Relaxed structures from a DFT study of the Frank partial of vacancy type in Si (Fd-3m)

They can include metastable forms and reference structures, such as a clean host or a free molecule. Learned potentials proposed many of the starting structures, and made any amorphous part.

A clean dipole's atoms and cell (Si308), relaxed in r2SCAN:
308
Lattice="21.269 -20.0569 -2.2998 19.0102 20.0569 1.6686 0 0 7.6996" pbc="T T T"
Si 31.864 -7.046 -0.557
Si 34.041 -6.044 -0.589
Si 34.052 -3.649 -0.614
Si 29.591 -3.134 -0.612
Si 36.286 -2.788 -0.623
Si 23.001 -13.381 -0.361
Si 23.031 -11.029 -0.366
Si 29.717 -10.591 -0.447
Si 25.26 -10.155 -0.395
Si 25.292 -7.795 -0.394
Si 20.736 -7.298 -0.357
Si 27.482 -6.788 -0.434
Si 20.727 -4.991 -0.351
Si 27.51 -4.41 -0.419
Si 22.928 -4.214 -0.36
Si 18.591 -1.137 -0.365
Si 18.444 -17.277 -0.34
Si 20.717 -16.523 -0.347
Si 20.746 -14.172 -0.341
Si 16.188 -13.325 -0.304
Si 16.201 -10.962 -0.295
Si 18.482 -10.342 -0.329
Si 18.497 -8.024 -0.336
Si 14.019 -6.885 -0.294
Si 14.035 -4.551 -0.329
Si 16.34 -4.171 -0.343
Si 22.75 -1.935 -0.287
Si 11.761 -9.72 -0.196
Si 11.73 -7.332 -0.165
Si 24.857 -1.114 -0.212
Si 7.362 -6.057 -0.085
Si 24.831 1.152 -0.114
Si 7.395 -3.638 -0.043
Si 9.664 -2.888 -0.048
Si 2.824 -0.381 0.042
Si 27.109 1.383 0.043
Si 7.314 0.439 0.13
Si 9.549 -0.348 0.24
Si 30.736 0.362 1.08
Si 32.971 -0.425 1.191
Si 30.736 -3.881 1.319
Si 32.917 -2.863 1.307
Si 13.177 -1.369 1.277
Si 39.708 -0.379 1.303
Si 37.461 0.395 1.278
Si 30.723 -6.313 1.369
Si 15.454 -1.138 1.435
Si 30.622 2.902 1.368
Si 32.89 3.652 1.364
Si 32.924 6.071 1.405
Si 26.373 -13.252 1.537
Si 26.401 -10.875 1.525
Si 28.58 -9.873 1.484
Si 28.617 -7.483 1.479
Si 24.125 -7.134 1.539
Si 26.312 -3.856 1.531
Si 15.428 1.127 1.533
Si 28.555 7.346 1.485
Si 28.524 9.734 1.517
Si 21.867 -17.286 1.575
Si 24.124 -16.487 1.568
Si 17.322 -14.125 1.613
Si 24.146 -14.124 1.56
Si 19.599 -13.423 1.588
Si 19.626 -11.084 1.59
Si 21.88 -10.314 1.564
Si 15.11 -10.099 1.638
Si 21.898 -7.981 1.564
Si 15.107 -7.754 1.626
Si 17.396 -7.244 1.592
Si 17.417 -4.946 1.582
Si 24.122 -4.807 1.555
Si 19.634 -4.227 1.577
Si 12.966 -3.658 1.594
Si 19.603 -1.921 1.57
Si 21.745 -1.149 1.633
Si 17.535 1.949 1.608
Si 26.25 4.564 1.649
Si 26.267 6.899 1.614
Si 21.803 10.356 1.65
Si 24.084 10.976 1.615
Si 24.098 13.338 1.624
Si 12.837 -10.652 1.71
Si 26.066 -1.57 1.717
Si 21.694 1.151 1.685
Si 17.357 4.228 1.68
Si 23.945 4.186 1.664
Si 12.775 4.424 1.739
Si 19.558 5.005 1.671
Si 19.549 7.312 1.677
Si 14.993 7.809 1.715
Si 21.788 8.037 1.657
Si 15.026 10.169 1.715
Si 17.254 11.043 1.686
Si 17.284 13.395 1.682
Si 19.54 14.186 1.662
Si 19.568 16.537 1.668
Si 21.841 17.291 1.66
Si 8.416 -7.003 1.823
Si 10.659 -6.374 1.786
Si 10.662 -3.954 1.835
Si 23.836 1.916 1.79
Si 12.803 6.802 1.754
Si 10.568 10.605 1.767
Si 3.981 -3.554 1.91
Si 6.251 -2.804 1.899
Si 3.999 2.802 1.943
Si 10.694 3.148 1.933
Si 6.234 3.663 1.935
Si 6.244 6.058 1.909
Si 8.422 7.061 1.877
Si 6.199 -0.39 2.029
Si 27.681 0.134 2.025
Si 3.962 0.408 1.979
Si 10.567 0.681 2.222
Si 29.718 -0.667 2.948
Si 12.604 -0.12 3.144
Si 34.086 0.404 3.141
Si 34.052 -3.649 3.236
Si 29.591 -3.134 3.238
Si 36.286 -2.788 3.227
Si 36.323 -0.394 3.191
Si 31.864 -7.046 3.293
Si 34.041 -6.044 3.261
Si 34.034 2.818 3.271
Si 36.305 3.567 3.26
Si 29.623 3.968 3.335
Si 31.87 7.016 3.347
Si 29.717 -10.591 3.403
Si 27.482 -6.788 3.416
Si 27.511 -4.41 3.431
Si 16.45 -1.902 3.381
Si 29.626 6.388 3.385
Si 18.444 -17.277 3.51
Si 20.717 -16.523 3.502
Si 20.746 -14.172 3.508
Si 23.001 -13.381 3.488
Si 16.188 -13.325 3.546
Si 23.031 -11.029 3.484
Si 18.482 -10.342 3.52
Si 25.26 -10.155 3.455
Si 18.497 -8.024 3.514
Si 25.292 -7.795 3.456
Si 20.736 -7.298 3.493
Si 20.727 -4.991 3.499
Si 14.035 -4.551 3.521
Si 16.34 -4.172 3.507
Si 22.928 -4.214 3.49
Si 18.591 -1.137 3.486
Si 18.539 1.163 3.537
Si 14.22 1.583 3.453
Si 25.178 7.768 3.545
Si 25.175 10.112 3.532
Si 27.448 10.665 3.46
Si 16.201 -10.962 3.555
Si 14.019 -6.885 3.556
Si 22.75 -1.935 3.562
Si 24.857 -1.113 3.637
Si 20.681 1.935 3.6
Si 27.319 3.672 3.576
Si 13.973 3.869 3.639
Si 20.651 4.241 3.593
Si 16.163 4.821 3.615
Si 22.869 4.96 3.588
Si 16.16 7.148 3.632
Si 22.889 7.258 3.578
Si 18.387 7.995 3.607
Si 18.405 10.328 3.606
Si 13.885 10.889 3.645
Si 20.659 11.097 3.58
Si 13.912 13.266 3.634
Si 20.686 13.436 3.582
Si 16.139 14.138 3.61
Si 22.963 14.139 3.557
Si 16.161 16.501 3.602
Si 18.419 17.3 3.595
Si 11.761 -9.721 3.653
Si 11.73 -7.332 3.685
Si 24.831 1.152 3.735
Si 11.668 7.497 3.691
Si 11.705 9.887 3.686
Si 7.362 -6.057 3.765
Si 7.395 -3.638 3.807
Si 9.664 -2.888 3.802
Si 9.562 6.327 3.801
Si 2.824 -0.381 3.892
Si 0.577 0.393 3.867
Si 27.109 1.383 3.893
Si 7.368 2.877 3.863
Si 9.55 3.895 3.851
Si 7.314 0.439 3.98
Si 9.549 -0.348 4.09
Si 30.736 0.362 4.93
Si 32.971 -0.425 5.041
Si 13.176 -1.369 5.127
Si 37.461 0.395 5.128
Si 30.723 -6.313 5.219
Si 30.736 -3.881 5.169
Si 32.917 -2.863 5.157
Si 39.708 -0.379 5.152
Si 30.622 2.902 5.218
Si 32.891 3.652 5.214
Si 28.58 -9.874 5.334
Si 28.617 -7.483 5.329
Si 15.454 -1.138 5.285
Si 32.924 6.071 5.255
Si 28.555 7.346 5.335
Si 21.867 -17.286 5.425
Si 24.124 -16.487 5.418
Si 24.146 -14.124 5.41
Si 19.599 -13.423 5.438
Si 26.373 -13.252 5.387
Si 19.626 -11.084 5.44
Si 26.4 -10.875 5.375
Si 21.88 -10.314 5.414
Si 21.898 -7.981 5.413
Si 17.396 -7.244 5.442
Si 24.125 -7.134 5.388
Si 17.417 -4.946 5.432
Si 24.123 -4.807 5.405
Si 19.634 -4.227 5.427
Si 26.311 -3.856 5.381
Si 12.966 -3.658 5.444
Si 19.604 -1.921 5.42
Si 15.428 1.127 5.383
Si 28.524 9.734 5.367
Si 17.322 -14.125 5.463
Si 15.11 -10.099 5.488
Si 15.107 -7.754 5.475
Si 21.746 -1.149 5.483
Si 21.694 1.151 5.535
Si 17.535 1.949 5.458
Si 17.357 4.228 5.53
Si 23.945 4.185 5.513
Si 26.25 4.564 5.499
Si 19.558 5.005 5.521
Si 26.267 6.899 5.464
Si 19.549 7.312 5.527
Si 21.788 8.038 5.506
Si 21.803 10.356 5.5
Si 17.254 11.043 5.536
Si 24.084 10.976 5.465
Si 24.098 13.338 5.474
Si 17.284 13.395 5.532
Si 19.54 14.186 5.512
Si 19.568 16.537 5.518
Si 21.841 17.291 5.51
Si 12.837 -10.652 5.56
Si 10.659 -6.374 5.635
Si 26.065 -1.569 5.567
Si 23.835 1.916 5.64
Si 12.775 4.424 5.589
Si 12.803 6.802 5.604
Si 14.993 7.809 5.564
Si 15.026 10.169 5.565
Si 10.568 10.605 5.617
Si 8.416 -7.003 5.673
Si 10.663 -3.954 5.685
Si 6.251 -2.804 5.749
Si 8.422 7.061 5.727
Si 3.981 -3.554 5.76
Si 3.962 0.408 5.829
Si 3.999 2.802 5.793
Si 10.694 3.148 5.782
Si 6.234 3.663 5.785
Si 6.244 6.058 5.759
Si 6.199 -0.39 5.879
Si 27.681 0.134 5.875
Si 10.567 0.681 6.072
Si 29.718 -0.667 6.798
Si 36.323 -0.394 7.041
Si 12.604 -0.12 6.994
Si 34.086 0.404 6.991
Si 34.034 2.818 7.121
Si 36.305 3.567 7.11
Si 16.449 -1.902 7.23
Si 29.623 3.968 7.185
Si 29.626 6.387 7.234
Si 31.869 7.016 7.197
Si 14.22 1.583 7.303
Si 27.448 10.665 7.31
Si 18.54 1.163 7.387
Si 27.319 3.672 7.426
Si 20.651 4.241 7.443
Si 22.868 4.96 7.438
Si 22.889 7.258 7.428
Si 25.178 7.768 7.394
Si 25.175 10.112 7.382
Si 20.659 11.097 7.43
Si 20.686 13.436 7.432
Si 22.963 14.139 7.407
Si 18.419 17.3 7.445
Si 20.682 1.935 7.45
Si 13.974 3.869 7.489
Si 16.162 4.821 7.465
Si 16.16 7.148 7.481
Si 11.668 7.497 7.541
Si 18.387 7.995 7.457
Si 11.705 9.887 7.536
Si 18.405 10.328 7.456
Si 13.885 10.889 7.495
Si 13.912 13.266 7.483
Si 16.139 14.138 7.46
Si 16.161 16.501 7.452
Si 0.577 0.393 7.717
Si 7.369 2.877 7.713
Si 9.55 3.895 7.701
Si 9.562 6.327 7.651

A clean dipole's atoms and cell (Si308), relaxed in r2SCAN:
308
Lattice="20.549 -20.3248 -1.925 19.3853 20.3248 1.9249 0 0 7.6996" pbc="T T T"
Si 9.884 -3.375 -0.064
Si 18.429 -17.505 -0.004
Si 20.717 -16.773 -0.003
Si 20.787 -14.41 -0.001
Si 23.048 -13.652 -0.001
Si 16.341 -13.417 0
Si 23.085 -11.291 -0.001
Si 16.365 -11.058 -0.002
Si 25.317 -10.462 -0.001
Si 18.623 -10.436 -0.002
Si 11.963 -9.894 0.009
Si 18.638 -8.097 -0.003
Si 25.339 -8.106 0
Si 11.968 -7.538 0.019
Si 20.87 -7.404 -0.002
Si 27.522 -7.134 -0.001
Si 31.894 -7.133 -0.001
Si 14.229 -6.974 0.003
Si 7.574 -6.299 -0.001
Si 34.024 -6.003 -0.001
Si 20.845 -5.071 -0.002
Si 27.454 -4.808 -0.001
Si 14.248 -4.629 0.002
Si 23.044 -4.343 -0.002
Si 16.52 -4.126 0.004
Si 7.623 -3.926 -0.012
Si 34.015 -3.571 -0.001
Si 29.326 -3.289 0
Si 3.231 -2.835 0.003
Si 36.299 -2.749 -0.001
Si 23.09 -2.024 -0.005
Si 16.585 -1.817 0.023
Si 25.279 -1.275 -0.003
Si 18.805 -1.116 0.011
Si 3.408 -0.442 0.016
Si 36.404 -0.341 -0.003
Si 21.85 -17.566 1.922
Si 17.328 -16.68 1.925
Si 24.184 -14.422 1.921
Si 17.404 -14.301 1.924
Si 19.669 -13.619 1.925
Si 26.425 -13.577 1.921
Si 19.705 -11.266 1.924
Si 26.461 -11.185 1.922
Si 13.038 -10.788 1.924
Si 21.948 -10.545 1.925
Si 15.293 -10.191 1.924
Si 28.623 -10.129 1.923
Si 21.954 -8.208 1.924
Si 15.304 -7.842 1.924
Si 28.683 -7.749 1.923
Si 24.169 -7.448 1.924
Si 17.567 -7.273 1.924
Si 8.637 -7.197 1.924
Si 10.889 -6.598 1.924
Si 30.75 -6.463 1.925
Si 24.088 -5.137 1.924
Si 17.578 -4.948 1.924
Si 19.795 -4.258 1.924
Si 26.239 -4.316 1.925
Si 10.908 -4.216 1.924
Si 30.711 -4.02 1.924
Si 13.184 -3.751 1.924
Si 4.353 -3.655 1.925
Si 6.641 -2.963 1.924
Si 32.856 -2.792 1.936
Si 26.294 -2.037 1.927
Si 19.861 -1.932 1.923
Si 28.6 -1.791 1.93
Si 13.158 -1.407 1.924
Si 22.065 -1.216 1.923
Si 15.482 -1.01 1.924
Si 6.906 -0.534 1.925
Si 4.642 0.326 1.926
Si 37.637 0.427 1.907
Si 22.241 1.101 1.912
Si 15.768 1.26 1.926
Si 24.46 1.802 1.9
Si 17.956 2.009 1.928
Si 4.747 2.733 1.925
Si 11.722 3.274 1.923
Si 7.031 3.555 1.925
Si 33.423 3.911 1.935
Si 24.527 4.111 1.919
Si 18.003 4.328 1.925
Si 26.798 4.615 1.922
Si 13.594 4.793 1.924
Si 20.202 5.056 1.925
Si 7.023 5.987 1.924
Si 33.472 6.284 1.925
Si 26.817 6.96 1.92
Si 9.153 7.116 1.924
Si 13.525 7.119 1.924
Si 20.177 7.389 1.925
Si 29.078 7.524 1.904
Si 15.708 8.091 1.924
Si 22.409 8.082 1.926
Si 9.212 9.524 1.924
Si 29.083 9.88 1.914
Si 15.73 10.447 1.924
Si 22.424 10.421 1.925
Si 11.286 10.784 1.924
Si 24.681 11.043 1.925
Si 17.962 11.276 1.924
Si 24.705 13.402 1.923
Si 17.998 13.637 1.924
Si 20.258 14.395 1.925
Si 20.329 16.758 1.926
Si 32.998 -0.275 1.977
Si 28.879 0.524 1.985
Si 31.162 3.36 1.988
Si 31.08 1.062 2.614
Si 20.789 -14.412 3.85
Si 23.051 -13.656 3.849
Si 16.34 -13.417 3.848
Si 23.085 -11.295 3.849
Si 16.365 -11.058 3.849
Si 25.317 -10.467 3.849
Si 11.964 -9.894 3.839
Si 25.338 -8.111 3.848
Si 11.968 -7.538 3.829
Si 27.521 -7.141 3.848
Si 31.896 -7.135 3.849
Si 14.23 -6.974 3.845
Si 7.574 -6.3 3.849
Si 34.031 -6.012 3.849
Si 27.45 -4.817 3.849
Si 14.249 -4.628 3.847
Si 23.041 -4.345 3.85
Si 16.521 -4.125 3.844
Si 34.03 -3.586 3.85
Si 29.319 -3.301 3.848
Si 3.228 -2.834 3.846
Si 36.317 -2.758 3.85
Si 16.587 -1.816 3.825
Si 18.808 -1.115 3.836
Si 3.394 -0.44 3.832
Si 1.14 0.374 3.838
Si 25.454 1.011 3.849
Si 19 1.201 3.848
Si 27.734 1.409 3.849
Si 21.212 1.914 3.848
Si 34.443 2.936 3.85
Si 3.591 3.527 3.845
Si 27.851 3.75 3.849
Si 10.337 4.004 3.849
Si 21.257 4.241 3.848
Si 30.1 4.351 3.849
Si 23.476 4.926 3.849
Si 16.958 5.123 3.849
Si 30.128 6.684 3.849
Si 32.408 7.181 3.849
Si 23.487 7.253 3.849
Si 16.877 7.434 3.849
Si 12.365 7.733 3.848
Si 25.751 7.826 3.849
Si 19.091 8.196 3.849
Si 12.424 10.112 3.849
Si 25.758 10.177 3.849
Si 19.099 10.533 3.85
Si 28.019 10.761 3.849
Si 14.585 11.168 3.848
Si 21.342 11.255 3.849
Si 14.62 13.561 3.846
Si 21.381 13.608 3.85
Si 23.649 14.29 3.849
Si 16.86 14.405 3.847
Si 16.902 16.781 3.845
Si 19.189 17.55 3.847
Si 19.334 19.936 3.838
Si 18.432 -17.506 3.853
Si 20.72 -16.776 3.851
Si 18.622 -10.436 3.85
Si 18.637 -8.098 3.851
Si 20.868 -7.404 3.85
Si 20.843 -5.072 3.85
Si 7.623 -3.927 3.86
Si 9.884 -3.375 3.913
Si 23.084 -2.027 3.853
Si 25.267 -1.27 3.851
Si 12.166 -0.539 3.909
Si 36.508 -0.358 3.851
Si 8.051 0.26 3.901
Si 34.295 0.482 3.851
Si 12.441 1.777 3.854
Si 14.746 2.023 3.851
Si 8.192 2.776 3.861
Si 14.807 4.302 3.85
Si 10.297 6.447 3.85
Si 9.967 -1.078 4.539
Si 31.079 1.063 5.083
Si 32.995 -0.275 5.722
Si 28.879 0.525 5.713
Si 31.162 3.361 5.71
Si 21.857 -17.565 5.776
Si 17.308 -16.685 5.773
Si 24.186 -14.42 5.776
Si 17.397 -14.305 5.773
Si 19.665 -13.623 5.773
Si 26.426 -13.576 5.777
Si 19.704 -11.27 5.774
Si 26.461 -11.184 5.775
Si 13.027 -10.776 5.774
Si 21.948 -10.548 5.773
Si 15.288 -10.192 5.774
Si 28.623 -10.128 5.775
Si 21.956 -8.21 5.773
Si 15.295 -7.841 5.774
Si 28.682 -7.749 5.774
Si 24.17 -7.449 5.774
Si 17.559 -7.269 5.774
Si 8.639 -7.196 5.774
Si 10.919 -6.699 5.774
Si 30.75 -6.464 5.773
Si 24.089 -5.138 5.774
Si 17.571 -4.942 5.774
Si 10.946 -4.366 5.774
Si 19.789 -4.257 5.774
Si 26.24 -4.316 5.773
Si 30.71 -4.021 5.775
Si 13.195 -3.765 5.774
Si 4.332 -3.66 5.773
Si 6.603 -2.951 5.773
Si 32.854 -2.792 5.762
Si 26.3 -2.038 5.771
Si 19.833 -1.929 5.774
Si 28.605 -1.791 5.768
Si 13.312 -1.424 5.774
Si 22.045 -1.216 5.775
Si 15.592 -1.026 5.773
Si 6.751 -0.498 5.772
Si 4.538 0.343 5.772
Si 37.652 0.425 5.791
Si 22.238 1.1 5.786
Si 15.778 1.256 5.771
Si 24.459 1.801 5.798
Si 17.961 2.012 5.77
Si 4.729 2.743 5.773
Si 11.727 3.288 5.775
Si 7.017 3.57 5.774
Si 33.423 3.912 5.763
Si 24.525 4.11 5.779
Si 18.006 4.33 5.773
Si 26.797 4.614 5.776
Si 13.598 4.802 5.775
Si 20.204 5.057 5.772
Si 7.015 5.996 5.774
Si 33.472 6.285 5.773
Si 26.817 6.959 5.778
Si 9.15 7.119 5.774
Si 13.526 7.126 5.774
Si 20.178 7.389 5.772
Si 29.078 7.523 5.794
Si 15.709 8.095 5.774
Si 22.409 8.083 5.772
Si 9.211 9.526 5.774
Si 29.083 9.88 5.783
Si 22.424 10.421 5.773
Si 15.729 10.451 5.774
Si 11.287 10.783 5.774
Si 24.682 11.043 5.773
Si 17.961 11.28 5.774
Si 24.706 13.402 5.775
Si 17.995 13.641 5.774
Si 20.257 14.397 5.773
Si 20.325 16.761 5.772
Si 9.966 -1.077 7.009
Si 12.167 -0.538 7.638
Si 8.048 0.26 7.646
Si 1.163 0.374 7.711
Si 34.14 0.519 7.698
Si 25.564 0.995 7.698
Si 18.981 1.201 7.7
Si 27.888 1.393 7.699
Si 12.446 1.777 7.694
Si 21.185 1.916 7.699
Si 14.752 2.022 7.696
Si 8.191 2.776 7.687
Si 34.405 2.948 7.698
Si 3.595 3.529 7.703
Si 27.862 3.736 7.699
Si 10.336 4.003 7.699
Si 21.252 4.243 7.699
Si 30.138 4.201 7.699
Si 14.808 4.301 7.698
Si 23.469 4.933 7.699
Si 16.959 5.122 7.698
Si 10.296 6.447 7.697
Si 30.157 6.583 7.699
Si 32.409 7.182 7.699
Si 23.479 7.258 7.699
Si 16.878 7.433 7.699
Si 12.364 7.733 7.699
Si 25.742 7.827 7.699
Si 19.093 8.193 7.698
Si 12.424 10.113 7.7
Si 25.753 10.176 7.699
Si 19.099 10.53 7.698
Si 28.008 10.773 7.699
Si 14.586 11.169 7.7
Si 21.342 11.251 7.699
Si 14.622 13.562 7.702
Si 21.377 13.604 7.698
Si 23.642 14.286 7.698
Si 16.862 14.406 7.701
Si 16.906 16.782 7.703
Si 19.196 17.551 7.702
Si 19.357 19.936 7.711

A clean dipole's atoms and cell (Si312), relaxed in r2SCAN:
312
Lattice="21.2691 -20.3072 -2.2958 19.0364 20.3072 1.653 0 0 7.6996" pbc="T T T"
Si 33.258 -7.01 -0.592
Si 35.47 -3.65 -0.643
Si 30.97 -3.124 -0.64
Si 28.844 -6.768 -0.467
Si 22.135 -16.743 -0.352
Si 22.16 -14.376 -0.355
Si 24.403 -13.533 -0.375
Si 24.43 -11.159 -0.383
Si 26.636 -10.21 -0.417
Si 19.905 -8.181 -0.351
Si 26.67 -7.837 -0.414
Si 22.127 -7.399 -0.371
Si 22.1 -5.075 -0.358
Si 28.873 -4.393 -0.444
Si 24.285 -4.25 -0.371
Si 17.746 -1.953 -0.377
Si 19.867 -17.539 -0.35
Si 15.332 -14.292 -0.298
Si 17.612 -13.613 -0.326
Si 17.642 -11.257 -0.324
Si 19.894 -10.521 -0.349
Si 13.18 -10.12 -0.27
Si 13.178 -7.772 -0.289
Si 15.472 -7.292 -0.327
Si 15.5 -4.986 -0.343
Si 17.721 -4.274 -0.349
Si 11.039 -3.66 -0.327
Si 24.073 -1.964 -0.282
Si 19.895 -1.171 -0.332
Si 26.179 -1.122 -0.219
Si 8.703 -6.36 -0.121
Si 8.724 -3.944 -0.082
Si 26.159 1.146 -0.127
Si 4.267 -2.803 -0.016
Si 1.986 0.398 0.044
Si 28.444 1.363 0.027
Si 4.231 -0.393 0.104
Si 8.647 0.648 0.31
Si 32.131 0.35 1.047
Si 34.375 -0.436 1.165
Si 10.71 -0.129 1.211
Si 32.108 -6.289 1.335
Si 32.123 -3.865 1.291
Si 34.323 -2.87 1.279
Si 38.897 0.379 1.268
Si 32.031 2.879 1.336
Si 34.319 3.609 1.328
Si 29.932 -9.822 1.431
Si 29.983 -7.442 1.443
Si 14.582 -1.924 1.445
Si 29.95 7.297 1.444
Si 25.551 -14.279 1.548
Si 27.749 -13.31 1.518
Si 27.782 -10.917 1.502
Si 23.277 -10.44 1.547
Si 23.289 -8.09 1.549
Si 25.498 -7.183 1.52
Si 25.485 -4.846 1.542
Si 27.664 -3.858 1.508
Si 16.73 -1.152 1.538
Si 12.346 1.563 1.512
Si 29.934 9.682 1.464
Si 23.287 -17.514 1.573
Si 18.713 -16.759 1.58
Si 18.75 -14.395 1.593
Si 21.012 -13.622 1.574
Si 14.265 -13.375 1.639
Si 21.039 -11.266 1.572
Si 14.269 -11.007 1.646
Si 16.548 -10.43 1.607
Si 16.563 -8.1 1.596
Si 18.801 -7.395 1.577
Si 12.088 -6.891 1.642
Si 18.801 -5.067 1.575
Si 12.115 -4.554 1.599
Si 21.003 -4.301 1.572
Si 14.429 -4.196 1.58
Si 20.917 -1.975 1.596
Si 23.057 -1.174 1.642
Si 16.681 1.16 1.58
Si 18.821 1.961 1.625
Si 25.31 4.182 1.641
Si 18.736 4.287 1.65
Si 27.623 4.541 1.622
Si 20.938 5.054 1.647
Si 27.651 6.877 1.58
Si 20.938 7.382 1.645
Si 23.176 8.086 1.626
Si 23.191 10.416 1.615
Si 25.469 10.993 1.576
Si 18.699 11.252 1.65
Si 25.473 13.361 1.583
Si 18.726 13.608 1.648
Si 20.988 14.381 1.629
Si 21.025 16.745 1.642
Si 16.451 17.5 1.648
Si 27.393 -1.577 1.71
Si 23.008 1.139 1.683
Si 12.074 3.844 1.714
Si 14.254 4.833 1.679
Si 14.241 7.17 1.701
Si 16.449 8.076 1.673
Si 16.461 10.426 1.675
Si 11.957 10.903 1.72
Si 14.187 14.266 1.674
Si 9.788 -7.311 1.778
Si 25.156 1.91 1.777
Si 9.755 7.428 1.779
Si 9.806 9.808 1.79
Si 5.42 -3.623 1.894
Si 7.707 -2.893 1.885
Si 5.415 2.856 1.943
Si 7.615 3.851 1.931
Si 7.63 6.275 1.887
Si 0.841 -0.393 1.953
Si 29.028 0.116 2.01
Si 5.363 0.423 2.057
Si 7.608 -0.364 2.174
Si 31.091 -0.662 2.911
Si 35.508 0.379 3.117
Si 35.47 -3.65 3.207
Si 30.97 -3.124 3.21
Si 11.295 -1.377 3.195
Si 37.752 -0.411 3.178
Si 35.471 2.789 3.238
Si 33.258 -7.01 3.257
Si 13.579 -1.16 3.349
Si 31.014 3.93 3.304
Si 31.035 6.346 3.343
Si 26.636 -10.21 3.433
Si 26.67 -7.837 3.436
Si 28.844 -6.768 3.383
Si 28.873 -4.393 3.406
Si 13.559 1.108 3.441
Si 28.841 10.612 3.41
Si 19.867 -17.539 3.5
Si 22.135 -16.743 3.498
Si 22.16 -14.376 3.495
Si 17.612 -13.613 3.524
Si 24.403 -13.533 3.475
Si 17.642 -11.257 3.526
Si 24.43 -11.159 3.467
Si 19.894 -10.521 3.501
Si 19.905 -8.181 3.499
Si 22.127 -7.399 3.479
Si 15.472 -7.292 3.523
Si 22.1 -5.075 3.492
Si 15.5 -4.986 3.507
Si 17.721 -4.274 3.501
Si 24.285 -4.25 3.479
Si 11.039 -3.66 3.523
Si 17.746 -1.953 3.473
Si 19.895 -1.171 3.517
Si 15.665 1.951 3.503
Si 28.7 3.646 3.549
Si 24.266 7.278 3.548
Si 26.56 7.758 3.51
Si 26.558 10.106 3.492
Si 22.096 11.243 3.545
Si 22.126 13.6 3.548
Si 24.407 14.278 3.52
Si 15.332 -14.292 3.552
Si 13.18 -10.12 3.58
Si 13.178 -7.772 3.561
Si 24.073 -1.964 3.568
Si 26.179 -1.122 3.631
Si 19.843 1.158 3.554
Si 21.993 1.939 3.599
Si 15.453 4.237 3.592
Si 22.018 4.26 3.571
Si 24.238 4.973 3.565
Si 17.638 5.061 3.58
Si 17.611 7.385 3.592
Si 13.068 7.823 3.635
Si 19.834 8.167 3.573
Si 13.102 10.196 3.638
Si 19.844 10.507 3.57
Si 15.308 11.145 3.605
Si 15.335 13.519 3.596
Si 17.578 14.362 3.576
Si 17.604 16.73 3.573
Si 19.871 17.525 3.571
Si 8.703 -6.36 3.729
Si 26.159 1.146 3.722
Si 10.865 4.379 3.666
Si 10.894 6.755 3.688
Si 8.724 -3.944 3.768
Si 4.267 -2.803 3.834
Si 1.986 0.398 3.893
Si 28.444 1.363 3.876
Si 8.769 3.11 3.861
Si 4.269 3.637 3.864
Si 4.231 -0.393 3.954
Si 8.647 0.648 4.16
Si 32.131 0.35 4.897
Si 34.375 -0.436 5.015
Si 32.123 -3.865 5.141
Si 34.323 -2.87 5.129
Si 10.711 -0.129 5.061
Si 38.897 0.379 5.118
Si 32.108 -6.289 5.185
Si 32.031 2.879 5.186
Si 34.318 3.609 5.177
Si 29.932 -9.822 5.281
Si 29.983 -7.442 5.292
Si 14.582 -1.924 5.295
Si 29.95 7.297 5.294
Si 29.934 9.682 5.314
Si 23.287 -17.514 5.423
Si 18.713 -16.759 5.43
Si 18.75 -14.395 5.442
Si 25.551 -14.279 5.397
Si 21.012 -13.622 5.424
Si 27.749 -13.311 5.368
Si 21.039 -11.266 5.422
Si 27.782 -10.917 5.352
Si 23.277 -10.44 5.397
Si 16.563 -8.1 5.446
Si 23.289 -8.09 5.399
Si 18.801 -7.395 5.427
Si 25.498 -7.183 5.37
Si 18.801 -5.067 5.425
Si 25.485 -4.846 5.392
Si 12.115 -4.554 5.449
Si 21.003 -4.301 5.422
Si 14.429 -4.196 5.43
Si 27.664 -3.858 5.357
Si 20.917 -1.975 5.446
Si 16.73 -1.152 5.388
Si 16.681 1.16 5.43
Si 12.346 1.563 5.361
Si 27.651 6.877 5.43
Si 25.469 10.993 5.426
Si 25.473 13.361 5.433
Si 14.265 -13.375 5.489
Si 14.269 -11.007 5.496
Si 16.548 -10.43 5.456
Si 12.088 -6.891 5.492
Si 23.057 -1.174 5.491
Si 23.008 1.139 5.533
Si 18.821 1.961 5.475
Si 25.31 4.182 5.491
Si 18.736 4.287 5.499
Si 27.623 4.541 5.472
Si 14.254 4.833 5.529
Si 20.938 5.053 5.496
Si 20.938 7.382 5.495
Si 16.449 8.076 5.523
Si 23.175 8.086 5.476
Si 16.461 10.426 5.525
Si 23.191 10.416 5.465
Si 18.699 11.252 5.5
Si 18.726 13.608 5.498
Si 14.187 14.266 5.524
Si 20.988 14.381 5.479
Si 21.025 16.745 5.492
Si 16.451 17.5 5.498
Si 9.788 -7.311 5.628
Si 27.393 -1.577 5.56
Si 25.156 1.91 5.627
Si 12.074 3.844 5.564
Si 14.241 7.17 5.551
Si 9.755 7.428 5.629
Si 9.806 9.808 5.64
Si 11.957 10.903 5.57
Si 5.42 -3.623 5.744
Si 7.707 -2.893 5.735
Si 7.63 6.275 5.737
Si 0.841 -0.393 5.803
Si 5.415 2.856 5.793
Si 7.615 3.851 5.78
Si 29.028 0.116 5.86
Si 5.363 0.423 5.907
Si 7.608 -0.364 6.024
Si 31.091 -0.662 6.761
Si 11.295 -1.377 7.045
Si 37.752 -0.411 7.028
Si 35.508 0.379 6.967
Si 35.471 2.789 7.088
Si 13.579 -1.16 7.199
Si 31.014 3.93 7.153
Si 31.035 6.346 7.193
Si 13.559 1.108 7.29
Si 26.558 10.106 7.342
Si 28.841 10.612 7.26
Si 19.843 1.158 7.404
Si 21.993 1.94 7.448
Si 15.665 1.951 7.353
Si 28.7 3.646 7.399
Si 15.453 4.237 7.442
Si 22.018 4.26 7.42
Si 24.238 4.972 7.415
Si 17.638 5.061 7.429
Si 24.266 7.278 7.398
Si 17.612 7.385 7.442
Si 26.56 7.758 7.36
Si 19.834 8.167 7.423
Si 19.844 10.507 7.42
Si 22.096 11.243 7.395
Si 15.335 13.519 7.446
Si 22.126 13.6 7.398
Si 24.407 14.278 7.37
Si 17.578 14.362 7.426
Si 17.604 16.73 7.423
Si 19.871 17.525 7.421
Si 10.865 4.379 7.515
Si 10.894 6.755 7.538
Si 13.068 7.823 7.485
Si 13.102 10.196 7.488
Si 15.308 11.145 7.454
Si 8.769 3.11 7.711
Si 4.269 3.637 7.714
